Relaxed surfaces of Sr3La4O9 (Cc)

Miller indices refer to the conventional cell with roughly a = 11.9 Å, b = 7.3 Å, c = 13.5 Å, beta = 115.4°. A slab's termination, or an adsorbate's site, needn't be the most stable one. Unless it was free, the lattice is the bulk crystal's, which may come from another functional.

A (22-1) slab (32 La, 72 O and 24 Sr atoms), relaxed in r2SCAN with the first 52 atoms held:
128
Lattice="6.9276 0 0 -0.2845 24.2958 0 0 0 27.6615" pbc="T T F"
O 5.645 19.532 11.744
O 2.396 2.25 11.777
Sr 4.113 0.06 11.886
La 0.308 21.623 11.919
La 0.943 4.204 12.058
La 0.97 11.394 12.123
La 4.36 17.468 12.119
Sr 3.681 6.802 12.246
O 2.217 9.156 12.231
La 4.453 10.279 12.248
O 5.685 12.547 12.272
Sr 0.155 14.933 12.293
La 0.22 7.806 12.574
La 3.645 13.88 12.627
Sr 0.897 18.287 12.631
La 4.465 3.406 12.695
O 2.47 16.08 12.726
Sr 3.821 21.01 12.735
Sr 0.623 0.732 12.786
O 5.982 5.604 12.821
O 2.117 22.882 13.091
O 5.674 23.063 13.166
O 2.644 4.844 13.522
O 6.521 10.012 13.558
O 2.919 11.683 13.583
O 5.993 16.812 13.641
O 3.233 18.634 14.021
O -0.032 3.095 14.078
O 3.927 1.328 14.219
O 0.215 20.49 14.193
O 4.074 8.007 14.409
O 0.632 14.082 14.558
O 0.779 7.407 14.844
O 4.173 14.421 14.877
La 2.37 9.497 15.02
Sr 5.89 12.231 14.986
La 6.422 5.343 15.219
La 2.72 16.374 15.158
La 2.747 23.565 15.224
Sr 5.459 18.972 15.347
O 3.995 21.326 15.332
La 6.231 22.45 15.348
O 0.819 0.422 15.372
Sr 2.217 2.808 15.394
La 5.707 1.755 15.728
Sr 2.959 6.162 15.731
La 1.997 19.976 15.674
O 4.532 3.954 15.827
Sr 5.883 8.885 15.836
La 6.243 15.577 15.795
Sr 2.4 12.902 15.886
O 0.832 17.774 15.921
O 3.243 3.38 8.243
O 6.404 18.267 8.198
O 0.081 1.042 8.269
O 3.269 20.646 8.271
O 0.236 7.848 8.553
O 3.764 14.133 8.608
O 3.956 7.421 8.825
O 0.464 14.399 8.832
La 5.496 9.206 8.874
Sr 2.066 12.441 8.855
La 5.864 16.249 8.917
La 2.606 5.35 8.978
Sr 1.574 19.06 9.133
La 5.902 23.447 9.076
Sr 5.349 2.602 9.155
O 0.158 21.315 9.232
O 3.904 0.295 9.265
La 1.931 1.803 9.342
La 5.117 19.821 9.322
La 2.475 22.413 9.308
O 0.601 4.016 9.651
Sr 2.075 8.774 9.709
Sr 5.535 12.945 9.729
O 3.78 17.606 9.71
Sr 6.066 6.07 9.755
O 0.35 10.839 9.839
La 2.429 15.551 9.797
O 3.88 10.83 9.912
O 0.557 16.887 10.527
O 4.431 22.167 10.574
O 0.742 23.768 10.58
O 4.132 4.784 10.651
O 1.456 6.483 11.031
O 4.86 15.22 11.094
O 5.386 8.381 11.155
O 1.882 13.393 11.188
O 2.007 20.138 11.365
O 5.755 1.934 11.513
O 4.209 10.773 16.234
O 0.84 10.898 16.269
O 4.389 17.034 16.615
O 1.302 22.138 16.609
O 4.636 23.932 16.624
O 1.114 4.642 16.741
O 5.246 6.471 17.068
O 1.657 15.285 17.133
O 2.393 8.216 17.309
O 5.779 13.588 17.364
O 5.902 19.959 17.871
Sr 1.093 0.1 18.036
La 4.194 21.691 18.017
O 2.842 2.141 18.105
O 6.324 2.19 18.138
O 2.587 19.686 18.096
La 4.682 4.29 18.216
Sr 0.521 6.904 18.249
Sr 3.893 14.95 18.342
La 1.143 17.469 18.315
O 6.121 9.041 18.397
La 4.757 11.368 18.449
O 2.623 12.708 18.418
La 1.305 10.461 18.531
La 4.042 7.815 18.83
Sr 4.557 18.105 18.796
La 1.226 3.704 18.881
La 0.511 14.013 18.899
O 6.227 16.183 18.92
Sr 0.792 21.273 18.907
Sr 4.587 0.537 18.98
O 2.854 5.532 18.983
O 5.954 22.938 18.983
O 2.639 23.048 19.077
O 6.407 5.052 19.448
O 3.312 9.82 19.535
O 6.736 11.956 19.542
O 2.762 16.684 19.517

A (22-1) slab (32 La, 72 O and 24 Sr atoms), relaxed in r2SCAN with the first 52 atoms held:
128
Lattice="6.9276 0 0 -0.2845 24.2958 0 0 0 28.0988" pbc="T T F"
Sr 4.113 0.06 11.886
La 0.308 21.623 11.919
La 0.943 4.204 12.058
La 0.97 11.394 12.123
La 4.36 17.468 12.119
Sr 3.681 6.802 12.246
O 2.217 9.156 12.231
La 4.453 10.279 12.248
O 5.685 12.547 12.272
Sr 0.155 14.933 12.293
La 0.22 7.806 12.574
La 3.645 13.88 12.627
Sr 0.897 18.287 12.631
La 4.465 3.406 12.695
O 2.47 16.08 12.726
Sr 3.821 21.01 12.735
Sr 0.623 0.732 12.786
O 5.982 5.604 12.821
O 2.117 22.882 13.091
O 5.674 23.063 13.166
O 2.644 4.844 13.522
O 6.521 10.012 13.558
O 2.919 11.683 13.583
O 5.993 16.812 13.641
O 3.233 18.634 14.021
O -0.032 3.095 14.078
O 3.927 1.328 14.219
O 0.215 20.49 14.193
O 4.074 8.007 14.409
O 0.632 14.082 14.558
O 0.779 7.407 14.844
O 4.173 14.421 14.877
La 2.37 9.497 15.02
Sr 5.89 12.231 14.986
La 6.422 5.343 15.219
La 2.72 16.374 15.158
La 2.747 23.565 15.224
Sr 5.459 18.972 15.347
O 3.995 21.326 15.332
La 6.231 22.45 15.348
O 0.819 0.422 15.372
Sr 2.217 2.808 15.394
La 5.707 1.755 15.728
Sr 2.959 6.162 15.731
La 1.997 19.976 15.674
O 4.532 3.954 15.827
Sr 5.883 8.885 15.836
La 6.243 15.577 15.795
Sr 2.4 12.902 15.886
O 0.832 17.774 15.921
O 4.179 10.756 16.191
O 0.808 10.938 16.266
O 6.416 18.277 8.145
O 0.102 1.069 8.205
O 3.278 20.657 8.206
O 0.342 7.669 8.58
O 3.757 14.128 8.563
O 3.888 7.437 8.792
Sr 2.039 12.492 8.793
O 0.451 14.385 8.796
La 2.274 5.7 8.914
La 5.581 9.207 8.893
La 5.876 16.247 8.895
La 5.898 23.423 9.001
O 3.851 0.447 9.145
Sr 5.408 2.578 9.148
Sr 1.598 19.014 9.087
O 0.163 21.391 9.133
La 5.131 19.795 9.276
La 2.464 22.342 9.302
La 1.856 1.679 9.491
O 0.6 4.058 9.473
O 3.782 17.612 9.642
Sr 5.872 6.05 9.747
Sr 2.118 8.932 9.732
O 0.355 10.774 9.746
Sr 5.513 12.969 9.717
O 3.934 10.764 9.809
La 2.454 15.555 9.812
O 3.97 4.504 9.898
O 0.597 16.903 10.459
O 4.467 22.26 10.499
O 0.773 23.906 10.466
O 1.55 6.438 10.977
O 4.865 15.221 11.034
O 5.382 8.335 11.087
O 1.891 13.353 11.132
O 2.027 20.229 11.225
O 5.807 2.036 11.406
O 5.636 19.522 11.625
O 2.384 2.276 11.7
O 4.395 17.034 16.543
O 1.298 22.099 16.531
O 4.694 23.859 16.531
O 1.137 4.687 16.595
O 5.389 6.631 16.962
O 1.672 15.278 17.058
O 2.413 8.345 17.157
O 5.795 13.61 17.276
O 2.606 1.767 17.495
O 5.943 19.887 17.774
Sr 0.91 0.13 18.001
O 6.258 2.137 18.018
O 2.537 19.62 18.038
La 4.182 21.822 18.073
Sr 0.644 6.875 18.208
Sr 3.902 14.951 18.345
La 1.105 17.516 18.308
O 6.152 9.146 18.36
O 2.627 12.733 18.388
La 4.959 4.227 18.467
La 1.305 10.461 18.525
La 4.767 11.344 18.452
O 2.951 5.731 18.621
La 4.091 7.804 18.709
Sr 4.521 18.148 18.745
O 6.19 16.174 18.834
La 1.647 3.646 18.859
La 0.524 14.028 18.865
Sr 0.782 21.28 18.886
Sr 4.28 0.826 19.034
O 5.903 22.837 19.004
O 2.551 23.038 19.036
O 6.773 5.049 19.461
O 3.32 9.826 19.481
O 6.724 12.012 19.519
O 2.735 16.681 19.466
O 3.616 3.011 19.834

A (11-1) slab (16 La, 36 O and 12 Sr atoms), relaxed in r2SCAN with the first 22 atoms held:
64
Lattice="6.9276 0 0 1.7774 12.5591 0 0 0 27.5579" pbc="T T F"
Sr 7.52 9.881 12.02
O 4.981 2.382 12.111
La 4.059 10.935 12.09
O 1.655 0.756 12.499
O 2.693 4.948 12.463
La 4.782 7.317 12.479
O 6.235 5.355 12.689
O 2.893 8.862 12.873
Sr 1.025 3.259 13.335
La 1.377 6.701 13.293
O 6.483 8.299 13.74
O 7.913 11.583 13.818
La 4.432 0.619 14.042
Sr 4.462 4.132 14.041
O 4.619 11.109 14.388
O 3.807 6.741 14.71
O 6.241 2.128 14.867
O 2.87 2.323 14.894
Sr 1.017 0.227 14.984
O 0.839 5.064 15.283
La 3.333 9.201 15.261
Sr 6.798 10.121 15.555
O 4.118 9.919 8.192
La 2.417 11.337 8.198
Sr 0.728 2.443 8.272
O 7.723 9.533 8.574
O 2.201 0.518 8.784
O 6.123 0.634 8.829
O 6.985 5.323 8.854
Sr 5.92 11.269 8.965
La 6.415 7.66 9.194
O 3.706 3.492 9.479
Sr 2.975 8.582 9.819
Sr 2.155 5.193 10.122
O 4.423 6.546 10.19
La 5.58 4.369 10.494
O 0.753 2.849 10.575
O 2.295 11.044 10.592
La 3.078 1.694 10.683
O 7.961 7.414 10.912
O 5.307 9.208 10.933
La 6.53 0.717 11.16
O 6.075 12.136 11.366
Sr 6.055 6.781 16.056
O 1.428 8.008 16.277
O 4.485 0.012 16.629
O 4.808 4.564 16.698
La 2.59 5.863 16.659
La 6.982 3.207 16.82
O 2.142 10.784 16.771
O 4.971 9.025 16.865
La 3.46 2.275 17.153
O 1.281 0.984 17.403
Sr 4.37 11.414 17.794
O 2.067 3.949 17.87
La 7.931 12.445 18.184
O 5.451 2.24 18.464
La 1.603 8.817 18.499
O 6.436 6.783 18.644
O 3.367 6.975 18.712
O 6.754 10.397 18.859
Sr 4.864 4.993 19.04
La 5.089 8.545 19.184
O 3.283 9.985 19.417

A (201) slab (24 La, 54 O and 18 Sr atoms), relaxed in r2SCAN with the first 36 atoms held:
96
Lattice="7.2933 0 0 -3.6467 16.8055 0 0 0 28.9486" pbc="T T F"
O -1.36 8.844 12.078
O -0.174 13.478 12.376
La 0.909 8.03 12.527
O 5.353 1.138 12.613
La -0.943 11.206 12.797
O 0.422 5.696 12.953
O 1.279 10.41 13.028
Sr 0.474 0.029 13.287
O 1 2.501 13.385
Sr 6.122 3.669 13.418
La 2.279 12.785 13.567
O 4.156 11.075 13.692
O -3.058 14.322 13.768
La 2.623 5.157 13.917
O 4.768 6.078 13.865
Sr 4.241 8.568 14.107
O 1.36 15.212 14.206
O 3.821 3.04 14.505
O 1.94 7.505 14.742
La -0.909 14.398 14.656
La 4.59 0.768 14.925
O -0.422 12.063 15.081
O -1.279 16.777 15.157
Sr -0.474 6.397 15.416
O -1 8.868 15.514
Sr 1.172 10.037 15.546
La 1.368 2.347 15.695
O 6.784 0.637 15.821
O -0.588 3.885 15.897
La 4.67 11.525 16.046
O 2.525 12.445 15.994
Sr 3.052 14.935 16.236
O 2.287 4.774 16.335
O 3.472 9.408 16.634
La 4.556 3.96 16.784
O -1.94 13.873 16.871
O 2.402 12.98 8.052
O 0.349 0.471 8.407
La 4.31 12.108 8.37
La 2.763 15.332 8.557
O 4.181 9.77 8.803
O -2.432 14.336 8.833
Sr 2.44 8.084 9.092
La -1.137 16.792 9.213
Sr 3.871 3.751 9.289
O 3.768 6.14 9.305
O 4.461 1.417 9.457
O 0.583 15.124 9.52
La -1.008 9.247 9.756
O 1.05 10.102 9.807
Sr 0.705 12.633 9.844
O 1.606 2.767 9.993
La 6.663 1.621 10.237
O 0.199 7.131 10.157
O -1.678 11.594 10.447
O 6.037 4.028 10.741
La 0.922 4.919 10.69
O 3.159 16.041 10.864
La 4.821 6.348 11.312
Sr 3.184 10.461 11.253
O 2.704 12.856 11.277
Sr -2.445 14.114 11.283
O 3.033 7.973 11.619
O -1.198 16.579 11.553
O 3.151 4.623 11.691
La 1.04 15.656 11.783
Sr 3.051 2.166 12.063
La 2.712 7.14 17.008
O 4.059 1.657 17.164
O 4.963 6.325 17.346
Sr 0.49 12.701 17.444
O 0.926 15.122 17.573
Sr -1.094 16.542 17.753
O 0.569 7.002 17.94
La -1.338 8.638 17.858
O 0.606 10.29 18.046
O 1.159 2.034 18.195
La 6.211 1.079 18.304
Sr 0.525 4.485 18.298
O -2.231 11.162 18.558
O 3.63 15.733 18.82
O 5.439 3.59 18.999
La 2.794 10.311 19.007
La -2.603 13.559 19.101
O 3.221 7.947 19.196
O 2.53 12.785 19.368
Sr 3.231 2.553 19.619
O 4.386 0.342 19.773
Sr 4.618 6.033 19.797
La 1.359 14.892 19.797
O 2.381 5.014 19.871
O -0.46 13.379 19.945
O -1.001 8.065 20.127
La 1.206 7.422 20.291
Sr -0.393 10.802 20.32
O 1.556 9.591 20.84

A (110) slab (16 La, 36 O and 12 Sr atoms), relaxed in r2SCAN with the first 23 atoms held:
64
Lattice="6.9276 0 0 -2.0618 12.5155 0 0 0 27.5145" pbc="T T F"
Sr 5.305 1.711 11.905
O 2.681 9.146 11.911
La 1.868 0.609 11.968
O 0.234 6.993 12.239
O -0.92 10.759 12.35
La 2.583 4.211 12.364
O 3.868 6.303 12.512
O 0.693 2.715 12.608
Sr 6.047 4.878 13.063
La 5.458 8.285 13.2
O 4.215 3.198 13.676
Sr 2.044 7.49 13.839
Sr 2.051 10.942 13.844
O 5.782 0.326 13.889
O 2.396 0.575 14.281
O 1.455 4.869 14.496
O 0.34 9.215 14.647
O 3.896 9.372 14.764
Sr -1.439 11.37 14.883
La 0.943 2.398 15.038
O 5.365 6.624 15.122
La 4.465 1.468 15.457
Sr 3.681 4.868 15.864
Sr 0.346 0.231 7.981
Sr -1.502 9.171 8.075
O 2.117 2.014 8.169
O 5.59 2.134 8.398
O 3.749 10.901 8.551
O 4.52 6.142 8.675
Sr 3.796 0.274 8.813
O -0.113 11.042 8.759
La 4.026 3.791 8.945
O 1.22 8.062 9.27
La 0.631 2.928 9.66
Sr -0.333 6.364 9.963
O 1.963 4.955 10.098
La 3.134 7.163 10.241
O 5.242 8.667 10.36
O 0.113 0.613 10.466
La 0.664 9.781 10.629
O 5.657 4.09 10.667
La 4.089 10.825 10.835
O 3.076 2.346 10.853
O 1.886 11.955 11.244
O 5.961 3.557 16.2
La 0.159 5.71 16.383
O 2.351 7.051 16.515
O 2.637 2.602 16.609
O 2.009 11.644 16.55
O -0.095 0.835 16.739
La 4.607 8.357 16.774
La 1.032 9.386 16.853
O -1.172 10.579 17.279
O -0.182 7.634 17.738
Sr 2.16 0.271 17.79
La 3.667 11.701 18.103
O 2.962 9.301 18.309
La 6.377 2.726 18.446
O 3.872 5.382 18.432
O 0.964 4.777 18.521
O 4.546 1.234 18.679
La 2.213 6.716 18.823
Sr 2.88 3.203 18.965
O 1.077 1.653 19.371
